Relaxed structures: 4H SiC(0001)A on P-3m1 HfS2(0001)

4 cells of SiC(0001)A on 3 of HfS2(0001), with [2-1-10] along [1-100]; the film is strained by +2.3% and +2.3% in the plane and −0.4% along its normal. The learned potential PET-MAD placed the film on the substrate, for up to three pairs of terminations. DFT then relaxed up to 6 Å on each side of the interface, with the rest of the substrate held and the rest of the film rigid, and the same atoms of each slab alone.

The interface (40 C, 12 Hf, 24 S and 40 Si atoms), relaxed in r2SCAN+rVV10:
116
Lattice="0 6.287 0 -5.4447 -3.1435 0 0 0 60.48" pbc="T T F"
S -1.817 1.04 7.408
S -3.631 4.183 7.408
S -0.002 4.183 7.408
Hf -3.635 -0.014 8.844
Hf -1.82 3.13 8.844
Hf -0.005 6.273 8.844
S -3.633 2.088 10.278
S -0.003 2.088 10.278
S -1.818 5.232 10.278
S -3.63 -2.096 13.289
S -1.815 1.048 13.289
S 0 4.191 13.289
Hf -3.63 0 14.725
Hf 0 0 14.725
Hf -1.815 3.143 14.725
S -1.815 -1.048 16.161
S -3.63 2.096 16.161
S 0 2.096 16.161
S -3.63 -2.096 19.174
S -1.815 1.048 19.174
S 0 4.191 19.174
Hf -3.63 0 20.61
Hf 0 0 20.61
Hf -1.815 3.143 20.61
S -1.815 -1.048 22.046
S -3.63 2.096 22.046
S 0 2.096 22.046
S -1.753 0.935 25.017
S -0.064 4.097 25.005
S -3.63 -1.987 25.053
Hf -5.314 3.014 26.325
Hf -1.928 3.013 26.314
Hf -3.641 0.166 26.489
S -0.28 1.995 27.949
S -1.494 5.122 27.992
S -3.602 2.771 28.117
C -3.553 1.062 28.369
Si -3.529 0.585 30.118
Si -0.735 2.059 30.122
Si -0.878 5.207 30.142
Si -3.539 3.616 30.217
C -4.389 -1.044 30.731
C -1.698 0.522 30.731
C -1.701 3.602 30.733
C -4.505 2.089 30.799
Si -4.414 -1.061 32.646
Si -1.7 0.512 32.64
Si -4.464 2.081 32.668
Si -1.704 3.626 32.651
C -2.6 -1.071 33.24
C -2.631 2.069 33.248
C -5.339 -2.623 33.263
C -5.341 0.496 33.262
Si -5.338 -2.643 35.156
Si -2.616 -1.071 35.156
Si -5.338 0.5 35.156
Si -2.616 2.072 35.156
C -4.431 -1.072 35.773
C -1.709 0.5 35.773
C -4.431 2.072 35.773
C -1.709 3.643 35.773
Si -4.437 -1.072 37.664
Si -1.714 0.5 37.664
Si -4.437 2.072 37.664
Si -1.714 3.644 37.664
C -3.53 0.5 38.27
C -0.807 2.072 38.27
C -3.53 3.643 38.27
C -0.807 5.215 38.27
Si -3.53 0.502 40.167
Si -0.808 2.074 40.167
Si -3.53 3.646 40.167
Si -0.808 5.218 40.167
C -4.437 -1.069 40.782
C -1.715 0.503 40.782
C -4.437 2.075 40.782
C -1.715 3.647 40.782
Si -4.434 -1.069 42.673
Si -1.711 0.503 42.673
Si -4.434 2.074 42.673
Si -1.711 3.646 42.673
C -5.34 -2.64 43.279
C -2.618 -1.069 43.279
C -5.34 0.503 43.279
C -2.618 2.075 43.279
Si -5.338 -2.643 45.175
Si -2.616 -1.071 45.175
Si -5.338 0.5 45.175
Si -2.616 2.072 45.175
C -4.431 -1.072 45.792
C -1.709 0.5 45.792
C -4.431 2.072 45.792
C -1.709 3.643 45.792
Si -4.437 -1.072 47.683
Si -1.714 0.5 47.683
Si -4.437 2.072 47.683
Si -1.714 3.644 47.683
C -3.53 0.5 48.289
C -0.807 2.072 48.289
C -3.53 3.643 48.289
C -0.807 5.215 48.289
Si -3.518 0.499 50.189
Si -0.815 2.059 50.189
Si -3.53 3.642 50.18
Si -0.816 5.225 50.189
C -4.451 -1.051 50.786
C -1.716 0.499 50.776
C -4.451 2.049 50.785
C -1.691 3.642 50.786
Si -4.308 -1.301 52.674
Si -1.72 0.501 52.749
Si -4.317 2.291 52.68
Si -1.969 3.647 52.681
C -5.381 -2.643 53.163
C -2.61 -1.044 53.167
C -2.61 2.047 53.158

The strained slab of 4H SiC(0001)A alone (40 C and 40 Si atoms), relaxed in r2SCAN+rVV10:
80
Lattice="0 6.287 0 -5.4447 -3.1435 0 0 0 38.4" pbc="T T F"
C -2.628 -1.104 7.125
Si -3.432 0.285 8.172
Si -3.432 3.794 8.172
Si -1.024 5.183 8.173
C -4.444 2.039 8.525
Si -0.815 2.039 8.727
C -4.479 -1.105 8.976
C -1.706 0.496 8.977
C -1.707 3.581 8.976
Si -4.444 2.037 10.662
Si -4.447 -1.106 10.84
Si -1.722 0.468 10.84
Si -1.722 3.607 10.84
C -5.343 -2.695 11.398
C -2.63 -1.105 11.418
C -5.343 0.482 11.398
C -2.649 2.037 11.399
Si -5.352 -2.679 13.306
Si -2.629 -1.107 13.306
Si -5.352 0.465 13.306
Si -2.629 2.037 13.306
C -4.444 -1.107 13.922
C -1.722 0.465 13.922
C -4.444 2.036 13.922
C -1.722 3.608 13.922
Si -4.45 -1.107 15.813
Si -1.728 0.465 15.813
Si -4.45 2.037 15.813
Si -1.728 3.608 15.813
C -3.543 0.464 16.42
C -0.82 2.036 16.42
C -3.543 3.608 16.42
C -0.82 5.18 16.42
Si -3.543 0.467 18.316
Si -0.821 2.039 18.316
Si -3.543 3.61 18.316
Si -0.821 5.182 18.316
C -4.45 -1.104 18.931
C -1.728 0.468 18.931
C -4.45 2.039 18.931
C -1.728 3.611 18.931
Si -4.447 -1.105 20.822
Si -1.725 0.467 20.822
Si -4.447 2.039 20.822
Si -1.725 3.611 20.822
C -5.354 -2.676 21.428
C -2.631 -1.104 21.428
C -5.354 0.468 21.428
C -2.631 2.04 21.428
Si -5.352 -2.679 23.325
Si -2.629 -1.107 23.325
Si -5.352 0.465 23.325
Si -2.629 2.037 23.325
C -4.444 -1.107 23.941
C -1.722 0.465 23.941
C -4.444 2.036 23.941
C -1.722 3.608 23.941
Si -4.45 -1.107 25.832
Si -1.728 0.465 25.832
Si -4.45 2.037 25.832
Si -1.728 3.608 25.832
C -3.543 0.464 26.439
C -0.82 2.036 26.439
C -3.543 3.608 26.439
C -0.82 5.18 26.439
Si -3.531 0.463 28.338
Si -0.828 2.023 28.339
Si -3.543 3.607 28.329
Si -0.829 5.189 28.338
C -4.464 -1.086 28.935
C -1.729 0.464 28.925
C -4.465 2.014 28.934
C -1.704 3.607 28.935
Si -4.321 -1.337 30.823
Si -4.33 2.255 30.829
Si -1.983 3.611 30.831
Si -1.733 0.466 30.898
C -5.395 -2.678 31.312
C -2.623 -1.079 31.316
C -2.623 2.012 31.307

The strained slab of 4H SiC(0001)A alone (40 C and 40 Si atoms), relaxed in r2SCAN+rVV10:
80
Lattice="0 6.287 0 -5.4447 -3.1435 0 0 0 38.4" pbc="T T F"
C -0.007 0.484 7.105
Si -0.803 1.863 8.155
Si -3.861 3.628 8.156
Si -0.804 5.393 8.155
C -1.823 3.627 8.524
Si -3.638 0.484 8.767
C -4.529 -1.059 8.979
C -1.856 0.484 8.978
C -4.529 2.027 8.978
Si -1.823 3.627 10.657
Si -4.551 -1.099 10.85
Si -1.81 0.484 10.849
Si -4.551 2.066 10.85
C -0.922 2.067 11.409
C -3.623 3.627 11.409
C -0.922 5.187 11.409
C -3.637 0.484 11.457
Si -3.637 0.484 13.319
Si -0.915 2.055 13.319
Si -3.637 3.627 13.319
Si -0.915 5.199 13.319
C -2.73 -1.089 13.926
C -0.008 0.483 13.926
C -2.73 2.055 13.926
C -0.008 3.627 13.926
Si -2.731 -1.086 15.822
Si -0.008 0.486 15.822
Si -2.731 2.058 15.822
Si -0.008 3.629 15.822
C -3.637 0.486 16.437
C -0.915 2.058 16.437
C -3.637 3.63 16.437
C -0.915 5.202 16.437
Si -3.634 0.486 18.328
Si -0.912 2.058 18.328
Si -3.634 3.63 18.328
Si -0.912 5.201 18.328
C -4.541 -1.085 18.934
C -1.819 0.487 18.934
C -4.541 2.058 18.934
C -1.819 3.63 18.934
Si -4.539 -1.088 20.831
Si -1.817 0.484 20.831
Si -4.539 2.055 20.831
Si -1.817 3.627 20.831
C -3.632 0.483 21.447
C -0.909 2.055 21.447
C -3.632 3.627 21.447
C -0.909 5.199 21.447
Si -3.637 0.484 23.338
Si -0.915 2.055 23.338
Si -3.637 3.627 23.338
Si -0.915 5.199 23.338
C -2.73 -1.089 23.945
C -0.008 0.483 23.945
C -2.73 2.055 23.945
C -0.008 3.627 23.945
Si -2.731 -1.086 25.841
Si -0.008 0.486 25.841
Si -2.731 2.058 25.841
Si -0.008 3.629 25.841
C -3.637 0.486 26.456
C -0.915 2.058 26.456
C -3.637 3.63 26.456
C -0.915 5.202 26.456
Si -3.648 0.467 28.353
Si -0.894 2.057 28.355
Si -3.649 3.647 28.353
Si -0.915 5.2 28.353
C -4.544 -1.087 28.92
C -1.813 0.469 28.934
C -4.563 2.057 28.933
C -1.815 3.644 28.934
Si -1.941 0.683 30.836
Si -4.301 2.056 30.829
Si -1.948 3.416 30.832
Si -4.547 -1.087 30.89
C -3.652 0.458 31.312
C -0.889 2.054 31.311
C -3.654 3.652 31.315

The interface (40 C, 12 Hf, 24 S and 40 Si atoms), relaxed in r2SCAN+rVV10:
116
Lattice="0 6.287 0 -5.4447 -3.1435 0 0 0 60.48" pbc="T T F"
S -1.817 1.04 6.71
S -3.631 4.183 6.71
S -0.002 4.183 6.71
Hf -3.635 -0.014 8.146
Hf -1.82 3.13 8.146
Hf -0.005 6.273 8.146
S -3.633 2.088 9.58
S -0.003 2.088 9.58
S -1.818 5.232 9.58
S -3.63 -2.096 12.591
S -1.815 1.048 12.591
S 0 4.191 12.591
Hf -3.63 0 14.027
Hf 0 0 14.027
Hf -1.815 3.143 14.027
S -1.815 -1.048 15.463
S -3.63 2.096 15.463
S 0 2.096 15.463
S -3.63 -2.096 18.477
S -1.815 1.048 18.477
S 0 4.191 18.477
Hf -3.63 0 19.912
Hf 0 0 19.912
Hf -1.815 3.143 19.912
S -1.815 -1.048 21.348
S -3.63 2.096 21.348
S 0 2.096 21.348
S -3.652 -2.08 24.279
S -1.687 1.101 24.285
S -5.42 1.215 24.279
Hf -3.588 0.074 25.558
Hf -1.771 3.223 25.646
Hf -5.402 -3.068 25.833
S -1.926 -1.01 27.195
S -5.363 -0.813 27.195
S -3.473 2.063 27.195
Si -2.572 -1.442 29.425
Si -5.411 -0.045 29.426
Si -2.772 1.727 29.43
C -3.584 0.084 29.898
C -1.012 1.709 29.95
C -3.46 3.328 29.949
C -0.845 4.624 29.951
Si -3.584 0.082 31.845
Si -0.896 1.634 31.81
Si -3.583 3.266 31.81
Si -0.829 4.774 31.814
C -4.515 -1.475 32.423
C -1.769 0.054 32.422
C -4.468 1.668 32.422
C -1.77 3.224 32.474
Si -4.497 -1.487 34.333
Si -1.767 0.076 34.333
Si -4.486 1.659 34.333
Si -1.768 3.225 34.344
C -3.583 0.082 34.952
C -0.861 1.654 34.952
C -3.583 3.226 34.952
C -0.861 4.798 34.952
Si -3.588 0.083 36.843
Si -0.866 1.654 36.843
Si -3.588 3.226 36.843
Si -0.866 4.798 36.843
C -5.404 -3.062 37.45
C -2.682 -1.49 37.45
C -5.404 0.082 37.45
C -2.682 1.654 37.45
Si -5.404 -3.059 39.346
Si -2.682 -1.487 39.346
Si -5.404 0.085 39.346
Si -2.682 1.656 39.346
C -3.589 0.085 39.962
C -0.866 1.657 39.962
C -3.589 3.229 39.962
C -0.866 4.801 39.962
Si -3.586 0.085 41.852
Si -0.863 1.657 41.852
Si -3.586 3.228 41.852
Si -0.863 4.8 41.852
C -4.492 -1.486 42.458
C -1.77 0.085 42.458
C -4.492 1.657 42.458
C -1.77 3.229 42.458
Si -4.49 -1.489 44.355
Si -1.768 0.083 44.355
Si -4.49 1.654 44.355
Si -1.768 3.226 44.355
C -3.583 0.082 44.971
C -0.861 1.654 44.971
C -3.583 3.226 44.971
C -0.861 4.798 44.971
Si -3.588 0.083 46.862
Si -0.866 1.654 46.862
Si -3.588 3.226 46.862
Si -0.866 4.798 46.862
C -5.404 -3.062 47.469
C -2.682 -1.49 47.469
C -5.404 0.082 47.469
C -2.682 1.654 47.469
Si -5.405 -3.063 49.409
Si -2.666 -1.52 49.363
Si -5.438 0.081 49.364
Si -2.666 1.681 49.364
C -3.59 0.081 49.8
C -0.864 1.648 50.023
C -3.596 3.226 50.023
C -0.865 4.802 50.023
Si -3.586 0.082 51.59
Si -0.877 1.669 52.044
Si -3.573 3.226 52.047
Si -0.878 4.783 52.047
C -1.775 3.226 52.363
C -4.436 -1.38 52.475
C -1.9 0.082 52.474
C -4.435 1.548 52.476
Si -3.601 0.08 53.809

The strained slab of 4H SiC(0001)A alone (40 C and 40 Si atoms), relaxed in r2SCAN+rVV10:
80
Lattice="0 6.287 0 -5.4447 -3.1435 0 0 0 38.4" pbc="T T F"
Si -2.639 1.717 7.124
Si -0.009 3.238 7.125
Si -2.636 4.754 7.125
C -3.576 0.092 7.385
C -0.875 1.702 7.365
C -3.534 3.236 7.365
C -0.875 4.772 7.369
Si -0.846 1.652 9.251
Si -3.592 3.237 9.251
Si -0.844 4.825 9.251
Si -3.576 0.094 9.357
C -4.484 -1.479 9.891
C -1.76 0.095 9.891
C -4.484 1.667 9.892
C -1.76 3.239 9.916
Si -4.485 -1.482 11.802
Si -1.754 0.095 11.802
Si -4.485 1.672 11.802
Si -1.76 3.239 11.787
C -3.575 0.095 12.413
C -0.852 1.667 12.413
C -3.575 3.239 12.413
C -0.852 4.81 12.413
Si -3.58 0.095 14.304
Si -0.858 1.667 14.304
Si -3.58 3.239 14.304
Si -0.858 4.811 14.304
C -5.395 -3.049 14.91
C -2.673 -1.477 14.91
C -5.395 0.095 14.91
C -2.673 1.667 14.91
Si -5.396 -3.046 16.807
Si -2.674 -1.474 16.807
Si -5.396 0.097 16.807
Si -2.674 1.669 16.807
C -3.58 0.098 17.422
C -0.858 1.67 17.422
C -3.58 3.241 17.422
C -0.858 4.813 17.422
Si -3.577 0.098 19.313
Si -0.855 1.669 19.313
Si -3.577 3.241 19.313
Si -0.855 4.813 19.313
C -4.484 -1.474 19.919
C -1.762 0.098 19.919
C -4.484 1.67 19.919
C -1.762 3.242 19.919
Si -4.482 -1.476 21.816
Si -1.76 0.095 21.816
Si -4.482 1.667 21.816
Si -1.76 3.239 21.816
C -3.575 0.095 22.432
C -0.852 1.667 22.432
C -3.575 3.239 22.432
C -0.852 4.81 22.432
Si -3.58 0.095 24.323
Si -0.858 1.667 24.323
Si -3.58 3.239 24.323
Si -0.858 4.811 24.323
C -5.395 -3.049 24.93
C -2.673 -1.477 24.93
C -5.395 0.095 24.93
C -2.673 1.667 24.93
Si -2.658 -1.507 26.824
Si -5.429 0.093 26.824
Si -2.657 1.694 26.824
Si -5.397 -3.05 26.87
C -3.582 0.094 27.26
C -0.855 1.66 27.484
C -3.587 3.238 27.484
C -0.856 4.815 27.483
Si -3.578 0.095 29.051
Si -0.869 1.681 29.504
Si -3.564 3.239 29.507
Si -0.869 4.796 29.507
C -1.767 3.238 29.823
C -4.427 -1.368 29.936
C -1.891 0.095 29.935
C -4.427 1.56 29.937
Si -3.593 0.093 31.269
